Relaxed crystal structures

BaSiBi2 (P4/mmm), relaxed in r2SCAN:
{"group": "P4/mmm", "cell": {"a": 7.177, "c": 5.249}, "sites": [["Ba", "2e", 0, 0.5, 0.5], ["Si", "2g", 0, 0, 0.2583], ["Bi", "4j", 0.2716, 0.2716, 0]]}

BaSiBi2 (C2/c), relaxed in r2SCAN:
{"group": "C2/c", "cell": {"a": 6.926, "b": 12.893, "c": 7.17, "beta": 123.29}, "sites": [["Ba", "4e", 0, 0.3937, 0.25], ["Si", "4e", 0, -0.0122, 0.25], ["Bi", "8f", 0.1639, 0.1418, 0.1059]]}

BaSiBi2 (P-1), relaxed in r2SCAN:
{"group": "P-1", "cell": {"a": 6.917, "b": 7.962, "c": 61.822, "alpha": 88.73, "beta": 89.53, "gamma": 125.36}, "sites": [["Si", "2i", 0.122, 0.1858, 0.0001], ["Si", "2i", 0.1212, 0.686, 0], ["Si", "2i", 0.3719, 0.3058, 0.0305], ["Si", "2i", 0.3709, 0.8049, 0.0305], ["Si", "2i", 0.6109, 0.1752, 0.0305], ["Si", "2i", 0.611, 0.6756, 0.0303], ["Si", "2i", 0.1055, 0.1672, 0.0604], ["Si", "2i", 0.0975, 0.6638, 0.06], ["Si", "2i", 0.8673, 0.7992, 0.0597], ["Si", "2i", 0.8654, 0.2954, 0.0602], ["Bi", "2i", 0.2783, 0.2496, 0.1011], ["Bi", "2i", 0.2609, 0.7376, 0.101], ["Bi", "2i", 0.6693, 0.1894, 0.1009], ["Bi", "2i", 0.6711, 0.7031, 0.1001], ["Bi", "2i", 0.9735, 0.3939, 0.1819], ["Bi", "2i", 0.3111, 0.355, 0.2547], ["Bi", "2i", 0.6561, 0.6395, 0.3249], ["Bi", "2i", 0.9786, 0.7329, 0.3927], ["Bi", "2i", 0.3373, 0.9393, 0.4658], ["Bi", "2i", 0.7808, 0.5377, 0.1466], ["Bi", "2i", 0.9295, 0.9669, 0.1594], ["Bi", "2i", 0.1693, 0.686, 0.2202], ["Bi", "2i", 0.0772, 0.0184, 0.2087], ["Bi", "2i", 0.4414, 0.8031, 0.2834], ["Bi", "2i", 0.5086, 0.2329, 0.2915], ["Bi", "2i", 0.832, 0.977, 0.3603], ["Bi", "2i", 0.7964, 0.3862, 0.3565], ["Bi", "2i", 0.1484, 0.1358, 0.4287], ["Bi", "2i", 0.1662, 0.5415, 0.43], ["Bi", "2i", 0.5072, 0.2939, 0.5007], ["Ba", "2i", 0.5516, 0.5356, 0.1988], ["Ba", "2i", 0.92, 0.7667, 0.2684], ["Ba", "2i", 0.2777, 0.8951, 0.339], ["Ba", "2i", 0.6086, 0.0774, 0.4096], ["Ba", "2i", 0.963, 0.2285, 0.4806], ["Ba", "2i", 0.4017, -0.0568, 0.1622], ["Ba", "2i", 0.6959, 0.1558, 0.237], ["Ba", "2i", 0.0332, 0.2789, 0.308], ["Ba", "2i", 0.3522, 0.4545, 0.3782], ["Ba", "2i", 0.7059, 0.6038, 0.449]]}

BaSiBi2 (P-1), relaxed in r2SCAN:
{"group": "P-1", "cell": {"a": 5.297, "b": 4.846, "c": 107.673, "alpha": 88.61, "beta": 89.55, "gamma": 90.68}, "sites": [["Si", "2i", 0.1101, 0.1331, 0.007], ["Si", "2i", 0.6382, 0.6057, 0.0066], ["Si", "2i", 0.7855, 0.2665, 0.0199], ["Si", "2i", 0.4398, 0.9371, 0.0186], ["Si", "2i", 0.2803, 0.7619, 0.0379], ["Si", "2i", 0.9461, 0.4311, 0.0385], ["Si", "2i", 0.6107, 0.5961, 0.05], ["Si", "2i", 0.112, 0.0862, 0.0514], ["Si", "2i", 0.7722, 0.9204, 0.0633], ["Si", "2i", 0.4498, 0.2471, 0.0629], ["Bi", "2i", 0.3448, 0.3705, 0.0862], ["Bi", "2i", 0.851, 0.7333, 0.0866], ["Ba", "2i", 0.3475, 0.863, 0.1119], ["Bi", "2i", 0.8455, 0.3548, 0.1202], ["Bi", "2i", 0.8459, 0.844, 0.1385], ["Ba", "2i", 0.3444, 0.3411, 0.1469], ["Ba", "2i", 0.9542, 0.8205, 0.1966], ["Bi", "2i", 0.4533, 0.3162, 0.2047], ["Bi", "2i", 0.4494, 0.8048, 0.2235], ["Ba", "2i", 0.9482, 0.3005, 0.2318], ["Ba", "2i", 0.5533, 0.7781, 0.2821], ["Bi", "2i", 0.0521, 0.2739, 0.2902], ["Bi", "2i", 0.0487, 0.7625, 0.3091], ["Ba", "2i", 0.5476, 0.2582, 0.3173], ["Ba", "2i", 0.1528, 0.7367, 0.3675], ["Bi", "2i", 0.6515, 0.2324, 0.3757], ["Bi", "2i", 0.6494, 0.7214, 0.3946], ["Ba", "2i", 0.1476, 0.2163, 0.4026], ["Ba", "2i", 0.7596, 0.7243, 0.4523], ["Bi", "2i", 0.259, 0.2134, 0.4604], ["Bi", "2i", 0.2483, 0.7553, 0.4804], ["Ba", "2i", 0.7496, 0.249, 0.4853], ["Bi", "2i", 0.4688, 0.8275, 0.1734], ["Bi", "2i", 0.8315, 0.3351, 0.1696], ["Bi", "2i", 0.0682, 0.7855, 0.2588], ["Bi", "2i", 0.4333, 0.2928, 0.255], ["Bi", "2i", 0.6673, 0.7435, 0.3443], ["Bi", "2i", 0.0325, 0.2511, 0.3406], ["Bi", "2i", 0.2701, 0.7001, 0.4298], ["Bi", "2i", 0.633, 0.2105, 0.4259]]}

BaSiBi2 (P21), relaxed in r2SCAN:
{"group": "P2_1", "cell": {"a": 5.331, "b": 4.798, "c": 107.528, "beta": 90.17}, "sites": [["Si", "2a", 0.2527, -0.0558, -0.0005], ["Si", "2a", 0.4187, 0.6068, 0.0128], ["Si", "2a", 0.0824, 0.2825, 0.0124], ["Si", "2a", 0.9208, 0.1024, 0.0309], ["Si", "2a", 0.5793, 0.7788, 0.0318], ["Si", "2a", 0.2464, -0.0439, 0.0437], ["Si", "2a", 0.7688, 0.4392, 0.0443], ["Si", "2a", 0.4703, 0.2441, 0.0569], ["Si", "2a", 0.0471, 0.6622, 0.0576], ["Si", "2a", 0.3111, 0.5, 0.0734], ["Bi", "2a", 0.6974, 0.8946, 0.0723], ["Ba", "2a", 0.2115, 1.0001, 0.0966], ["Bi", "2a", 0.7136, 0.4944, 0.106], ["Bi", "2a", 0.7191, 0.9959, 0.1247], ["Ba", "2a", 0.2195, 0.4964, 0.1324], ["Ba", "2a", 0.8395, 0.9924, 0.1824], ["Bi", "2a", 0.3408, 0.4924, 0.1906], ["Bi", "2a", 0.3392, 0.9924, 0.2096], ["Ba", "2a", 0.8402, 0.4924, 0.2179], ["Ba", "2a", 0.4567, 0.9925, 0.268], ["Bi", "2a", 0.9578, 0.4925, 0.2763], ["Bi", "2a", 0.9566, 0.9925, 0.2953], ["Ba", "2a", 0.4576, 0.4925, 0.3035], ["Ba", "2a", 0.0739, 0.9926, 0.3537], ["Bi", "2a", 0.5749, 0.4926, 0.362], ["Bi", "2a", 0.5737, 0.9926, 0.3809], ["Ba", "2a", 0.0747, 0.4926, 0.3892], ["Ba", "2a", 0.691, 0.9926, 0.4394], ["Bi", "2a", 0.1921, 0.4926, 0.4477], ["Bi", "2a", 0.1908, 0.9926, 0.4666], ["Ba", "2a", 0.6918, 0.4926, 0.4749], ["Bi", "2a", 0.3499, 0.9925, 0.1593], ["Bi", "2a", 0.712, 0.4918, 0.1554], ["Bi", "2a", 0.9673, 0.9925, 0.2449], ["Bi", "2a", 0.3298, 0.4925, 0.241], ["Bi", "2a", 0.5844, 0.9925, 0.3306], ["Bi", "2a", 0.9471, 0.4926, 0.3267], ["Bi", "2a", 0.2015, 0.9926, 0.4162], ["Bi", "2a", 0.5643, 0.4926, 0.4124], ["Bi", "2a", 0.1814, 0.4926, 0.4981]]}

BaSiBi2 (P21), relaxed in r2SCAN:
{"group": "P2_1", "cell": {"a": 5.415, "b": 4.848, "c": 105.399, "beta": 91.57}, "sites": [["Si", "2a", 0.2475, 0.2187, -0.0002], ["Si", "2a", 0.4973, 0.9625, 0.0134], ["Si", "2a", 0.0169, 0.4744, 0.0137], ["Si", "2a", 0.7613, 0.2171, 0.0262], ["Si", "2a", 0.2676, 0.72, 0.0279], ["Si", "2a", 0.0081, 0.9775, 0.0405], ["Si", "2a", 0.5363, 0.4602, 0.0406], ["Si", "2a", 0.2633, 0.2387, 0.0536], ["Si", "2a", 0.7975, 0.7, 0.0545], ["Si", "2a", 0.0787, 0.5027, 0.069], ["Bi", "2a", 0.4621, 0.8938, 0.0702], ["Ba", "2a", -0.0104, 0.004, 0.0931], ["Bi", "2a", 0.4972, 0.4941, 0.1029], ["Bi", "2a", 0.5109, 0.9963, 0.122], ["Ba", "2a", 0.0146, 0.4967, 0.1295], ["Ba", "2a", 0.6659, 0.9885, 0.18], ["Bi", "2a", 0.1707, 0.4884, 0.1883], ["Bi", "2a", 0.1759, 0.9884, 0.2075], ["Ba", "2a", 0.6805, 0.4884, 0.2157], ["Ba", "2a", 0.33, 0.9875, 0.2663], ["Bi", "2a", 0.8348, 0.4874, 0.2745], ["Bi", "2a", 0.8404, 0.9874, 0.2938], ["Ba", "2a", 0.3452, 0.4873, 0.302], ["Ba", "2a", -0.0054, 0.9868, 0.3527], ["Bi", "2a", 0.4994, 0.4867, 0.3609], ["Bi", "2a", 0.5052, 0.9867, 0.3801], ["Ba", "2a", 0.0101, 0.4866, 0.3883], ["Ba", "2a", 0.6596, 0.9863, 0.439], ["Bi", "2a", 0.1644, 0.4862, 0.4472], ["Bi", "2a", 0.1703, 0.9862, 0.4665], ["Ba", "2a", 0.6752, 0.4862, 0.4747], ["Bi", "2a", 0.1669, 0.9891, 0.1568], ["Bi", "2a", 0.5171, 0.4879, 0.1526], ["Bi", "2a", 0.8304, 0.9879, 0.2431], ["Bi", "2a", 0.1802, 0.4879, 0.2389], ["Bi", "2a", 0.4949, 0.9871, 0.3295], ["Bi", "2a", 0.8448, 0.487, 0.3252], ["Bi", "2a", 0.1598, 0.9865, 0.4158], ["Bi", "2a", 0.5098, 0.4865, 0.4116], ["Bi", "2a", 0.175, 0.4862, 0.4979]]}

BaSiBi2 (P-1), relaxed in r2SCAN:
{"group": "P-1", "cell": {"a": 6.889, "b": 8.054, "c": 37.888, "alpha": 91.8, "beta": 94.73, "gamma": 125.52}, "sites": [["Si", "2i", 0.1161, 0.1828, 0], ["Si", "2i", 0.1153, 0.6826, 0], ["Si", "2i", 0.422, 0.3429, 0.0486], ["Si", "2i", 0.4247, 0.8452, 0.0479], ["Si", "2i", 0.6568, 0.2109, 0.0481], ["Si", "2i", 0.6554, 0.7091, 0.0481], ["Bi", "2i", 0.3071, 0.2917, 0.1163], ["Bi", "2i", 0.2982, 0.789, 0.1141], ["Bi", "2i", 0.8955, 0.8378, 0.1145], ["Bi", "2i", 0.8998, 0.3416, 0.1142], ["Bi", "2i", 0.3698, 0.5133, 0.2109], ["Bi", "2i", 0.8371, 0.6114, 0.3316], ["Bi", "2i", 0.2766, 0.9032, 0.4432], ["Bi", "2i", 0.6148, 0.8308, 0.2753], ["Bi", "2i", 0.5181, 0.1596, 0.2569], ["Bi", "2i", 0.018, 0.0284, 0.3793], ["Bi", "2i", 0.0682, 0.4778, 0.3863], ["Bi", "2i", 0.5172, 0.2974, 0.5023], ["Ba", "2i", -0.0219, 0.6652, 0.2376], ["Ba", "2i", 0.7589, 0.0416, 0.1902], ["Ba", "2i", 0.4769, 0.9885, 0.353], ["Ba", "2i", 0.1834, 0.3219, 0.3012], ["Ba", "2i", 0.9277, 0.1969, 0.4674], ["Ba", "2i", 0.6218, 0.5382, 0.4176]]}

BaSiBi2 (P21), relaxed in r2SCAN:
{"group": "P2_1", "cell": {"a": 5.491, "b": 4.825, "c": 21.193, "beta": 97.14}, "sites": [["Si", "2a", 0.2141, 0, -0.0039], ["Si", "2a", 0.086, 0.2838, 0.0741], ["Bi", "2a", 0.462, 0.6636, 0.0796], ["Ba", "2a", 0.0294, 0.782, 0.191], ["Bi", "2a", 0.5554, 0.2705, 0.24], ["Bi", "2a", 0.608, 0.7716, 0.3365], ["Ba", "2a", 0.1259, 0.2723, 0.3737], ["Bi", "2a", 0.6691, 0.2636, 0.4892]]}

Ba2Bi3 (Immm), no spin, relaxed in r2SCAN:
{"group": "Immm", "cell": {"a": 4.822, "b": 7.966, "c": 10.246}, "sites": [["Ba", "4j", 0.5, 0, 0.2762], ["Bi", "2a", 0, 0, 0], ["Bi", "4h", 0, 0.2043, 0.5]]}

BaSiBi2 (P21), relaxed in r2SCAN:
{"group": "P2_1", "cell": {"a": 10.337, "b": 4.98, "c": 33.167, "beta": 98.99}, "sites": [["Ba", "2a", 0.0013, -0.0015, 0.4415], ["Ba", "2a", 0.1119, -0.0003, 0.6786], ["Ba", "2a", 0.1306, 0.4977, 0.7968], ["Ba", "2a", 0.3316, 0.9964, 0.2035], ["Ba", "2a", 0.4326, 0.5001, 0.3212], ["Ba", "2a", 0.4401, -0.0015, 0.4415], ["Si", "2a", 0.0248, 0.4786, 0.9592], ["Si", "2a", 0.1259, 0.81, 0.0026], ["Si", "2a", 0.1851, 0.1445, 0.9602], ["Si", "2a", 0.3164, 0.6455, 0.0403], ["Si", "2a", 0.3749, 0.3101, 0.998], ["Si", "2a", 0.4767, 0.9784, 0.0409], ["Bi", "2a", 0.0564, 0.1515, 0.117], ["Bi", "2a", 0.121, 0.4986, 0.2445], ["Bi", "2a", 0.1555, -0.0009, 0.3118], ["Bi", "2a", 0.1943, 0.4983, 0.3889], ["Bi", "2a", 0.1967, 0.0118, 0.8829], ["Bi", "2a", 0.2438, 0.4978, 0.4875], ["Bi", "2a", 0.2787, 0.9986, 0.5575], ["Bi", "2a", 0.3101, 0.5047, 0.1176], ["Bi", "2a", 0.3134, 0.497, 0.6262], ["Bi", "2a", 0.3623, 0.5059, 0.7238], ["Bi", "2a", 0.3935, 1.0077, 0.783], ["Bi", "2a", 0.4398, 0.6318, 0.8813]]}
